Relaxed structures from a DFT study of an O vacancy near the interface of amorphous Al2O3 on amorphous InGa3Zn2O8

They can include metastable forms and reference structures, such as a clean host or a free molecule. Learned potentials proposed many of the starting structures, and made any amorphous part.

A periodic cell (Al52Ga30In10O157Zn20), relaxed in HSE06:
269
Lattice="11 0 0 0 11 0 0 0 25.3497" pbc="T T T"
Ga 8.374 3.936 0.218
O 7.866 9.358 0.225
O 0.283 9.896 0.272
In 2.535 3.892 0.389
Zn 7.528 0.301 0.696
Zn 3.595 0.687 0.673
O 5.617 7.182 0.709
Ga 5.545 5.233 0.945
Ga 9.584 9.083 0.925
Ga 3.438 7.324 0.983
O 3.687 5.457 1.118
O 8.94 5.491 1.147
O 5.785 3.184 1.192
In 10.971 6.188 1.239
O 1.512 7.71 1.179
O 8.986 2.86 1.594
Zn 10.936 2.883 1.648
O 0.341 0.995 1.725
O 2.968 2.311 1.673
O 3.28 10.132 1.75
Zn 1.44 9.69 1.884
O 8.977 10.54 2.141
O 6.278 0.357 2.194
O 9.872 7.8 2.33
O 0.722 4.488 2.353
Ga 6.044 2.103 2.614
O 3.927 7.819 2.745
O 5.985 5.514 2.784
Zn 8.3 6.419 2.77
Ga 10.288 0.39 3.121
O 7.24 8.005 3.103
Zn 8.686 3.68 3.271
Ga 5.607 7.291 3.31
Ga 2.821 2.033 3.457
Ga 3.845 9.897 3.461
In 7.281 10.011 3.471
O 0.371 9.847 3.587
O 7.281 2.454 3.933
O 4.65 2.551 3.858
Zn 4.765 4.586 3.904
O 0.944 6.743 3.902
Ga 10.705 8.092 3.963
O 2.862 0.374 4.143
Ga 1.253 4.833 4.083
O 10.004 1.831 4.28
O 8.688 5.243 4.305
Zn 2.801 7.147 4.289
O 5.413 9.769 4.394
O 1.755 2.968 4.578
O 3.096 5.22 4.667
O 2.948 8.93 5.007
O 8.603 10.677 4.957
O 5.122 7.226 5.137
Zn 1.59 10.351 5.116
Ga 8.3 1.523 5.203
Ga 5.466 2.468 5.566
O 5.896 4.27 5.621
O 10.024 8.035 5.638
O 0.517 4.706 5.826
Zn 10.7 2.91 5.861
Ga 4.598 8.854 5.962
O 6.635 1.177 6.12
In 7.8 4.981 6.206
Zn 4.796 5.873 6.41
O 8.751 2.859 6.488
In 2.429 3.872 6.524
Zn 10.74 6.347 6.588
O 4.037 2.453 6.745
In 9.102 9.58 6.707
O 0.583 10.309 6.706
O 4.521 10.447 6.986
O 7.08 9.187 7.232
Ga 6.29 10.827 7.365
O 0.95 2.483 7.453
O 9.175 5.734 7.467
O 1.31 7.079 7.49
O 6.3 6.028 7.65
O 3.619 5.101 7.735
Zn 1.493 0.614 7.782
O 4.208 8.052 7.77
Ga 0.852 8.773 7.793
O 8.86 0.266 8.086
Ga 4.435 1.927 8.454
In 8.029 2.212 8.465
O 10.108 8.875 8.485
O 6.113 1.161 8.7
Zn 2.863 6.71 8.701
Ga 3.851 9.788 8.661
In 6.167 7.834 8.774
O 3.142 0.745 8.901
Ga 5.438 4.843 8.932
O 2.034 9.531 8.929
O 7.11 3.99 9.028
Ga 0.356 2.753 9.224
Zn 8.778 5.118 9.23
O 9.628 3.212 9.519
O 5.454 9.693 9.637
O 0.251 0.886 9.708
O 4.484 3.311 9.652
O 1.597 3.974 9.831
Ga 9.595 10.937 9.788
Ga 9.502 7.919 9.926
O 4.859 6.305 9.964
O 7.776 7.351 9.972
Zn 1.915 0.068 10.387
O 10.051 6.236 10.368
Zn 6.28 0.231 10.565
O 8.207 0.993 10.57
O 2.093 6.929 10.636
Ga 3.072 3.373 10.819
O 9.806 9.482 11.001
In 0.73 5.411 11.193
O 2.952 9.823 11.378
O 2.437 1.796 11.545
In 9.126 2.577 11.663
Zn 7.858 6.342 11.727
Ga 4.452 6.369 11.766
Ga 2.201 8.283 11.912
O 10.974 3.506 11.988
O 3.536 4.69 12.036
O 5.309 1.013 12.066
O 8.188 4.462 12.104
O 6.091 6.909 12.416
Zn 3.647 0.191 12.549
Ga 1.061 1.649 12.835
O 10.287 1.102 12.854
Ga 9.871 9.109 12.858
O 3.507 7.463 12.983
O 8.513 7.85 12.972
O 0.64 8.32 13.012
O 0.518 5.628 13.286
Ga 6.166 1.857 13.408
O 1.953 0.15 13.543
Ga 6.754 8.25 13.539
O 8.012 2.169 13.634
O 5.941 3.674 13.633
Al 10.876 4.048 13.747
Zn 4.065 4.147 13.774
Al 7.742 4.082 13.76
O 6.588 10.043 13.784
O 1.256 2.937 14.104
Al 0.698 7.031 14.271
O 9.737 10.031 14.445
Ga 9.469 0.957 14.597
O 7.552 5.56 14.778
Al 3.749 7.49 14.827
O 4.234 5.704 15.033
O 5.53 1.362 15.12
O 5.814 7.599 15.088
O 3.38 9.304 15.077
O 2.102 6.755 15.24
Al 2.026 10.499 15.153
Al 6.506 10.849 15.317
O 10.363 7.295 15.352
O 3.318 3.432 15.517
Al 5.913 5.778 15.613
Al 8.803 6.501 15.728
O 8.096 0.389 15.904
O 10.572 1.918 15.899
Al 1.491 2.53 15.856
Al 2.583 5.128 15.908
Al 9.994 9.003 15.95
O 2.334 0.976 16.057
O 8.306 8.222 16.082
O 0.713 9.675 16.052
Al 4.827 2.698 16.174
O 0.9 4.279 16.218
Al 9.927 3.566 16.448
O 5.886 4.113 16.46
O 5.778 9.8 16.503
Al 6.635 8.211 16.726
Al 4.108 9.37 16.71
O 9.078 5.165 16.885
O 8.195 2.867 16.957
O 4.104 7.657 16.983
O 6.779 6.361 17.149
Al 7.411 4.411 17.341
Al 8.074 1.209 17.482
O 2.741 5.324 17.643
O 2.964 10.203 17.635
O 4.41 1.949 17.671
O 1.641 2.519 17.836
Al 1.214 9.623 17.78
Al 2.781 1.027 17.932
O 10.286 9.109 18.109
Al 1.28 4.348 18.238
Al 2.973 6.995 18.162
O 1.501 7.957 18.233
O 6.642 0.607 18.322
O 10.393 3.453 18.258
O 9.47 0.809 18.489
O 6.929 8.523 18.452
O 0.988 0.191 18.618
Al 0.035 1.802 18.585
O 0.217 5.731 18.591
Al 7.352 6.824 18.919
Al 9.573 5.053 18.982
Al 10.855 7.43 18.953
O 7.618 4.78 19.063
O 9.095 6.858 19.07
Al 5.247 1.545 19.214
Al 9.572 10.242 19.348
Al 6.484 10.055 19.382
O 3.52 0.918 19.67
O 4.832 9.352 19.655
O 3.574 6.819 19.788
O 1.971 4.256 20.039
O 6.072 2.909 20.127
O 6.067 6.434 20.081
O 8.071 10.054 20.213
O 0.572 1.88 20.293
Al 1.083 0.135 20.499
Al 6.242 4.697 20.519
O 5.844 0.462 20.62
Al 5.015 7.829 20.642
O 2.202 9.731 20.595
O 9.875 4.707 20.7
O 0.286 7.491 20.674
Al 3.876 10.453 20.679
Al 3.034 5.488 20.791
O 10.534 10.316 20.788
Al 1.415 3.054 21.225
O 4.462 4.594 21.374
Al 6.676 1.82 21.479
Al 0.151 5.825 21.54
Al 1.83 8.14 21.533
O 6.358 8.578 21.609
O 1.911 6.251 21.913
O 3.695 8.216 21.887
Al 7.712 9.566 21.884
O 8.347 2.346 21.981
O 7.275 4.879 22.03
O 2.779 2.442 22.24
Al 8.957 4.213 22.154
O 1.113 0.367 22.293
O 0.535 3.999 22.393
O 4.019 10.936 22.477
Al 4.226 3.381 22.644
Al 10.723 10.162 22.601
O 9.192 9.052 22.723
O 7.208 0.092 22.848
O 5.717 2.449 22.838
O 9.893 6.036 22.782
Al 2.581 0.822 23.039
O 0.905 8.805 23.039
Al 6.656 5.771 23.438
O 5.088 6.398 23.424
Al 8.532 1.35 23.462
Al 4.299 7.918 23.484
Al 5.477 10.809 23.515
Al 9.337 7.472 23.551
O 10.035 0.473 23.873
O 9.332 3.777 23.94
O 7.665 7.108 24.033
Al 0.098 3.98 24.059
O 5.469 9.149 24.141
O 4.115 3.479 24.404
O 2.969 8.024 24.639
O 2.164 0.565 24.694
Al 5.773 2.591 24.759
O 6.7 4.584 24.823
Al 1.133 8.385 24.781
O 5.182 0.861 24.899
O 7.589 1.904 24.862
O 0.975 5.155 25.018
O 10.342 7.707 24.996
O 0.571 2.602 25.059
Al 6.658 8.188 25.054
Al 0.45 0.756 25.211

A periodic cell (Al104Ga60In20O315Zn40, charge +2), relaxed in HSE06:
539
Lattice="11 11 0 -11 11 0 0 0 25.3497" pbc="T T T"
Ga -2.628 3.946 0.226
O -3.131 9.37 0.216
O 7.871 9.369 0.216
Ga -2.631 14.939 0.232
O 0.283 9.91 0.281
O 0.271 20.9 0.269
In 2.526 3.902 0.412
In 2.536 14.903 0.412
O -5.402 7.197 0.652
O 5.604 7.186 0.675
Zn -3.466 11.308 0.706
Zn 7.549 11.316 0.711
Zn -7.417 11.684 0.672
Zn 3.604 11.687 0.696
Ga -1.414 9.089 0.925
Ga 5.542 16.245 0.943
Ga -1.417 20.087 0.921
Ga 3.45 7.335 0.979
Ga -5.458 16.237 0.952
Ga 3.449 18.345 0.971
O -2.047 5.499 1.136
O 3.688 5.465 1.123
O -2.048 16.494 1.144
O 3.687 16.476 1.112
In -0.015 6.195 1.238
O 1.522 7.72 1.174
O -5.202 14.19 1.203
O 5.802 14.195 1.198
In -0.016 17.199 1.243
O 1.521 18.724 1.165
O -2.019 2.863 1.598
O -2.017 13.865 1.609
O 0.338 0.994 1.736
Zn -0.07 2.883 1.659
O -7.716 10.115 1.731
O 3.285 10.116 1.741
O 0.347 12.003 1.748
O -8.027 13.305 1.667
O 2.981 13.314 1.679
Zn -0.071 13.886 1.67
Zn -9.563 9.703 1.878
Zn 1.442 9.691 1.893
O -2.019 10.545 2.141
O 8.975 10.548 2.138
O -4.72 11.358 2.199
O 6.277 11.366 2.19
O 0.751 4.483 2.334
O -1.124 7.801 2.319
O 0.75 15.486 2.336
O -1.126 18.805 2.32
Ga -4.952 13.103 2.622
Ga 6.039 13.109 2.621
O -7.057 7.82 2.74
O 3.94 7.815 2.746
O -5.015 5.527 2.774
Zn -2.696 6.412 2.764
O -5.006 16.523 2.781
Zn -2.695 17.42 2.768
O -3.753 8.004 3.077
O 7.247 8.013 3.076
Ga -0.711 11.387 3.137
Ga 10.278 11.397 3.132
Zn -2.316 3.666 3.283
Ga -5.383 7.297 3.33
Ga 5.619 7.298 3.32
Zn -2.326 14.686 3.284
Ga -7.14 9.881 3.44
Ga 3.853 9.888 3.45
In -3.713 10.006 3.466
In 7.284 10.017 3.462
Ga -8.169 13.032 3.451
Ga 2.823 13.032 3.462
O 0.373 9.843 3.591
O 0.37 20.853 3.579
O 0.949 6.735 3.87
O -3.72 13.456 3.948
O 7.27 13.455 3.947
O -6.346 13.56 3.856
O 4.646 13.557 3.862
Zn -6.227 15.592 3.903
Zn 4.777 15.596 3.912
O 0.937 17.74 3.874
Ga -0.291 8.084 3.952
Ga -0.291 19.099 3.952
Ga 1.262 4.83 4.072
O -8.107 11.368 4.123
O 2.872 11.367 4.132
Ga 1.253 15.831 4.071
O -1.013 1.849 4.279
O -2.32 5.239 4.304
Zn 2.799 7.146 4.28
O -0.999 12.828 4.296
O -2.315 16.25 4.316
Zn 2.795 18.141 4.262
O -5.579 9.738 4.384
O 5.422 9.764 4.378
O 1.764 2.969 4.567
O 1.748 13.962 4.58
O 3.104 5.224 4.679
O 3.091 16.22 4.663
O 8.612 10.686 4.947
O -8.052 8.915 4.992
O 2.963 8.921 5.001
O -2.399 10.673 4.958
O -5.862 7.202 5.145
O 5.156 7.224 5.143
Zn 1.608 10.34 5.108
Zn -9.39 10.356 5.082
Ga -2.7 12.519 5.216
Ga 8.286 12.525 5.219
O -0.982 8.016 5.617
Ga -5.535 13.467 5.564
Ga 5.456 13.463 5.573
O -5.108 15.269 5.626
O 5.878 15.269 5.63
O -0.966 19.041 5.628
Zn -0.321 2.925 5.849
O 0.514 4.707 5.81
O 0.502 15.71 5.804
Ga 4.625 8.855 5.944
Zn -0.317 13.926 5.862
Ga -6.407 8.829 5.952
O -4.37 12.17 6.119
O 6.625 12.174 6.135
In -3.219 4.977 6.199
In -3.206 15.981 6.213
Zn 4.798 5.872 6.406
Zn 4.767 16.879 6.44
O -2.265 2.856 6.51
In 2.428 3.875 6.512
O -2.255 13.859 6.512
In 2.423 14.878 6.501
Zn -0.284 6.335 6.583
Zn -0.266 17.348 6.562
In -1.911 9.553 6.693
In 9.078 9.576 6.69
O 0.604 10.3 6.699
O -6.973 13.445 6.736
O 4.018 13.449 6.742
O 0.614 21.317 6.675
O -6.487 10.422 6.973
O 4.519 10.434 6.974
O -3.927 9.166 7.238
O 7.053 9.179 7.185
Ga -4.719 10.806 7.341
O 0.933 2.48 7.417
Ga 6.282 10.828 7.388
O -1.842 5.712 7.47
O 1.316 7.057 7.453
O 0.934 13.529 7.478
O -1.828 16.762 7.477
O 1.309 18.051 7.48
O 3.635 5.088 7.745
O -4.726 5.991 7.677
O -6.79 8.015 7.749
Zn -9.481 11.632 7.718
Zn 1.449 11.651 7.737
O -4.691 17.021 7.652
Ga 0.883 19.765 7.72
O 4.207 8.032 7.755
Ga 0.855 8.754 7.765
O 3.587 16.081 7.755
O -2.128 11.245 8.072
O 8.79 11.241 8.103
O -0.898 8.785 8.41
Ga -6.579 12.895 8.439
O -0.857 19.873 8.42
Ga 4.388 12.916 8.454
In -2.992 13.17 8.48
In 7.99 13.22 8.486
Ga -7.146 9.744 8.643
Ga 3.831 9.772 8.636
Zn 2.854 6.718 8.65
In 6.157 7.843 8.732
O -4.911 12.122 8.688
O 6.074 12.172 8.712
Zn 2.807 17.669 8.748
In -4.843 7.807 8.772
O 3.096 11.707 8.841
O -8.95 9.454 8.913
O -7.88 11.713 8.868
Ga -5.577 15.821 8.914
O 2.034 9.43 8.96
O -3.904 14.96 8.991
Ga 5.386 15.819 8.953
O -3.937 3.978 9.102
Ga 0.312 2.723 9.175
Zn -2.27 5.128 9.241
Ga 0.338 13.737 9.248
Zn -2.211 16.035 9.177
O -1.395 3.208 9.537
O 5.44 9.706 9.607
O -1.381 14.221 9.591
O -6.531 14.278 9.648
O 0.217 0.866 9.667
O -5.563 9.65 9.652
O 0.242 11.867 9.667
O 4.4 14.29 9.667
O 1.557 3.926 9.794
Ga -1.433 10.972 9.799
Ga 9.559 10.956 9.8
Ga -1.465 18.955 9.843
O -3.22 7.24 9.943
Ga -1.508 7.87 9.86
O -6.232 6.296 9.964
O 4.935 6.277 9.989
O 1.49 14.946 10.009
O -3.239 18.585 9.976
Zn -9.134 10.985 10.32
Zn 1.907 11.024 10.327
O -0.895 6.227 10.356
O -1.077 17.246 10.446
O -2.827 12.033 10.518
Zn -4.744 11.218 10.56
Zn 6.262 11.234 10.564
O 8.189 12.003 10.591
O 2.239 6.858 10.675
O 1.928 17.831 10.7
Ga 3.016 3.276 10.763
O -1.233 9.458 10.913
Ga 3.026 14.339 10.882
O -1.164 20.474 10.987
In 0.76 5.364 11.18
O 2.976 9.819 11.345
O -8.137 9.744 11.36
In 0.566 16.349 11.37
O -8.607 12.697 11.476
O 2.415 12.702 11.521
Zn -2.918 17.459 11.533
In -1.849 2.589 11.679
Zn -3.157 6.293 11.742
Ga 4.257 6.282 11.689
In -1.976 13.656 11.716
Ga 4.432 17.354 11.772
Ga 2.204 8.299 11.879
Ga 2.113 19.216 11.918
O 3.34 4.63 11.997
O -5.773 11.985 12.027
O -3.001 15.553 12.013
O -0.016 3.52 12.065
O 5.33 12.001 12.109
O 3.558 15.652 12.085
O -2.806 4.438 12.151
O -0.168 14.512 12.273
O -4.927 6.876 12.419
Zn -7.377 11.083 12.506
Zn 3.668 11.155 12.545
O 6.044 6.494 12.563
Ga -1.154 9.091 12.744
O -0.708 11.979 12.68
O -0.7 1.051 12.822
Ga 1.067 1.528 12.79
Ga 1.059 12.425 12.812
Ga -1.164 20.092 12.838
O 3.538 7.491 12.949
O -2.513 7.85 12.919
O 0.616 8.303 12.939
O 3.492 18.467 12.96
O -2.556 18.817 12.959
O 0.553 19.223 13.031
Al -4.205 15.952 13.18
O 0.686 5.622 13.281
Ga -4.922 12.906 13.333
O -3.112 12.866 13.345
Ga 6.231 12.825 13.437
O -5.381 14.689 13.44
Ga -4.261 8.236 13.519
O -9.054 11.053 13.535
O 0.378 16.544 13.493
Ga 6.721 8.133 13.613
O 1.976 10.978 13.562
O 8.063 13.069 13.626
Al 0.149 4.044 13.819
Zn 3.7 4.016 13.762
Al -3.14 4.093 13.847
O 6.526 9.927 13.815
O -4.449 10.025 13.752
O 6.052 14.631 13.752
Zn 4.222 15.15 13.772
O 1.442 2.819 14.015
O 1.554 13.668 14.033
Al 0.236 14.847 14.045
Al 0.689 7.049 14.234
O -1.323 10.05 14.313
Ga -1.79 11.94 14.281
O 9.687 9.995 14.427
Al 0.626 18.014 14.368
O -1.451 4.004 14.588
Ga 9.458 11.929 14.57
O -3.648 16.644 14.723
O -3.467 5.625 14.797
Al -7.228 7.546 14.78
Al 3.706 7.485 14.771
O 4.119 5.677 15
O -0.951 13.705 15.043
O 4.251 16.744 15.017
O -5.188 7.639 15.099
O 5.679 7.589 15.115
O -7.585 9.322 15.093
O -5.491 12.413 15.079
O 3.346 9.249 15.155
Al -8.975 10.469 15.163
Al 2.013 10.454 15.214
O 5.594 12.323 15.156
O 2.118 17.85 15.237
O 2.059 6.837 15.273
O -0.693 7.302 15.253
Al 6.509 10.773 15.34
Al -4.538 10.873 15.257
O -0.742 18.273 15.421
O 3.501 14.446 15.546
O 3.254 3.426 15.596
Al -5.069 5.832 15.647
Al 5.747 5.798 15.712
Al -2.365 17.528 15.708
O -0.406 1.907 15.847
Al 1.502 2.507 15.826
Al -2.233 6.523 15.781
Al -1.051 9.026 15.762
Al 1.905 13.642 15.798
O 1.062 15.294 15.761
Al 2.65 16.228 15.842
O 0.814 4.292 15.871
Al 2.483 5.16 15.899
O 8.103 11.326 15.926
O -2.923 11.412 15.853
O 8.179 8.247 16.046
Al -1.076 20.008 15.967
O 0.681 20.647 16.029
O -2.673 8.283 16.114
O 0.608 9.714 16.08
O -8.67 11.953 16.058
O 2.271 11.966 16.098
Al -6.228 13.678 16.185
Al 4.977 13.683 16.212
Al -1.099 3.577 16.372
O -5.213 9.842 16.494
O -5.223 15.134 16.48
O 5.91 15.166 16.523
O 5.73 9.787 16.555
Al -1.43 14.437 16.552
Al -6.872 9.38 16.74
O -2.069 16.066 16.685
Al 6.544 8.203 16.793
Al -4.348 8.273 16.762
Al 4.075 9.305 16.785
O -2.815 2.858 16.949
O -1.919 5.186 16.932
O -6.857 7.667 17.023
O 4.177 7.602 17.115
O -3.016 13.783 17.075
O -4.178 6.425 17.161
O -4.241 17.346 17.163
Al -3.559 4.416 17.374
Al -3.718 15.403 17.37
Al -3.022 12.094 17.51
Al 8.06 12.195 17.477
O 2.637 5.299 17.632
O -8.073 10.177 17.625
O 2.899 10.183 17.624
O 2.722 16.348 17.596
O -6.597 12.902 17.678
O 4.401 12.936 17.672
O 1.63 2.566 17.784
Al 1.143 9.614 17.831
O 1.628 13.635 17.769
Al 1.184 20.608 17.757
Al -8.243 12.008 17.925
Al 2.766 12 17.955
O -0.747 20.096 18.083
O -0.578 3.478 18.204
Al 2.95 6.955 18.201
O 1.509 7.943 18.234
O -0.72 14.374 18.174
Al 2.982 18.022 18.16
O 1.471 18.926 18.203
O -0.639 9.123 18.305
O 6.635 11.602 18.336
Al 1.28 4.326 18.393
O -4.4 11.527 18.396
O -1.5 11.794 18.391
Al 1.424 15.379 18.37
Al 0.02 1.808 18.54
O -4.055 8.549 18.5
O 6.935 8.494 18.498
O 9.469 11.818 18.471
O 0.195 16.631 18.529
O 0.229 5.733 18.636
O -10.025 11.201 18.577
O 1.019 11.267 18.616
Al 0.038 12.822 18.63
Al -3.64 6.847 18.946
Al -0.143 18.375 18.916
Al -1.425 5.069 18.982
Al -0.14 7.446 19.008
Al -1.443 15.998 19.028
Al -3.646 17.8 18.951
O -1.889 17.797 19.001
O -3.381 4.784 19.089
O -1.899 6.864 19.098
O -3.367 15.772 19.062
Al -5.778 12.499 19.237
Al 5.245 12.534 19.224
Al 9.569 10.252 19.331
Al 6.471 10.036 19.423
Al -1.409 10.287 19.397
Al -4.537 9.986 19.545
O -6.247 9.35 19.599
O 4.795 9.345 19.62
O -7.534 11.909 19.678
O 3.496 11.919 19.679
O 3.564 6.77 19.818
O 3.557 17.806 19.786
O 1.985 4.239 20.102
O -4.942 6.437 20.089
O 6.056 6.399 20.089
O -4.934 13.885 20.135
O 6.068 13.896 20.137
O 2.022 15.28 20.095
O 0.572 1.896 20.249
O 8.078 10.092 20.209
O -2.897 10.193 20.257
O 0.601 12.948 20.296
Al -9.918 11.146 20.469
Al 1.119 11.181 20.524
Al 6.254 15.691 20.526
Al -6.006 7.84 20.595
Al 5.003 7.82 20.622
O -8.831 9.719 20.58
O 2.186 9.744 20.596
O 5.814 11.444 20.627
Al -4.801 15.667 20.57
O 0.297 18.425 20.637
O -1.112 4.699 20.699
O 0.296 7.49 20.721
Al -7.154 10.438 20.687
Al 3.876 10.441 20.695
O -5.226 11.445 20.674
O -1.099 15.663 20.716
O -0.449 10.419 20.828
O -0.457 21.309 20.763
Al 3.036 5.481 20.869
Al 3.074 16.527 20.87
Al 1.396 3.018 21.265
Al 1.451 14.066 21.288
O 4.461 4.565 21.408
O -4.608 8.722 21.385
O 4.483 15.595 21.394
O 6.369 8.612 21.517
Al -4.329 12.792 21.499
Al 6.68 12.798 21.489
Al 1.816 19.15 21.527
Al 0.154 5.817 21.569
Al 1.824 8.157 21.56
Al 0.166 16.812 21.585
O -7.292 8.237 21.86
O 3.697 8.243 21.873
Al -3.249 9.627 21.9
Al 7.716 9.588 21.876
O -3.714 4.878 22.029
O 1.912 6.255 21.968
O 8.353 13.347 21.97
O -2.657 13.36 21.982
O -3.731 15.877 22.04
O 1.923 17.281 21.961
Al -2.038 4.204 22.151
Al -2.058 15.21 22.171
O -9.903 11.398 22.262
O 1.141 11.434 22.305
O -8.231 13.435 22.27
O 2.813 13.458 22.269
O 0.518 3.987 22.407
O 0.571 15.034 22.423
O -7.016 10.922 22.491
O 4.022 10.939 22.487
Al -0.257 10.216 22.626
Al -0.284 21.181 22.585
O -1.787 9.075 22.726
Al -6.781 14.356 22.679
Al 4.259 14.392 22.672
O -1.809 20.058 22.707
O -1.114 6.03 22.793
O 7.207 11.114 22.83
O -1.135 17.035 22.77
O -3.788 11.129 22.851
O -5.289 13.429 22.855
O 5.731 13.443 22.851
Al -8.442 11.811 23.048
O 0.898 19.82 23.021
O 0.922 8.855 23.05
Al 2.61 11.838 23.075
O -5.891 6.43 23.339
Al -4.334 5.778 23.432
O 5.087 6.415 23.363
Al -4.351 16.779 23.447
Al -1.651 7.485 23.546
Al -6.706 7.93 23.468
Al 4.299 7.932 23.476
Al -5.535 10.839 23.503
Al 5.483 10.826 23.521
Al -2.453 12.393 23.481
Al 8.543 12.381 23.468
Al -1.67 18.482 23.547
O -1.676 3.755 23.941
O -0.954 11.503 23.883
O 10.035 11.48 23.864
O -1.661 14.76 23.944
O -3.336 7.138 23.994
O -3.342 18.123 24.021
Al 0.088 3.974 24.076
O -5.492 9.152 24.057
O 5.491 9.154 24.106
Al 0.102 14.98 24.086
O -6.883 14.478 24.43
O 4.133 14.497 24.425
O -8.028 8.045 24.62
O 2.976 8.037 24.632
O -8.857 11.547 24.697
O 2.171 11.568 24.717
O -4.296 4.609 24.825
Al 1.141 8.405 24.789
Al -5.23 13.587 24.783
Al 5.779 13.59 24.778
O -4.3 15.598 24.828
Al 1.13 19.397 24.773
O -5.821 11.856 24.91
O 5.175 11.867 24.904
O -3.412 12.92 24.878
O 7.587 12.907 24.867
O 0.972 5.155 25.014
O -0.647 7.72 24.988
Al -4.336 8.207 25.031
O 0.978 16.167 25.02
O -0.654 18.709 24.982
O 0.564 2.597 25.07
Al 6.661 8.203 25.052
O 0.581 13.607 25.078
Al 0.437 0.757 25.223
Al 0.461 11.766 25.24
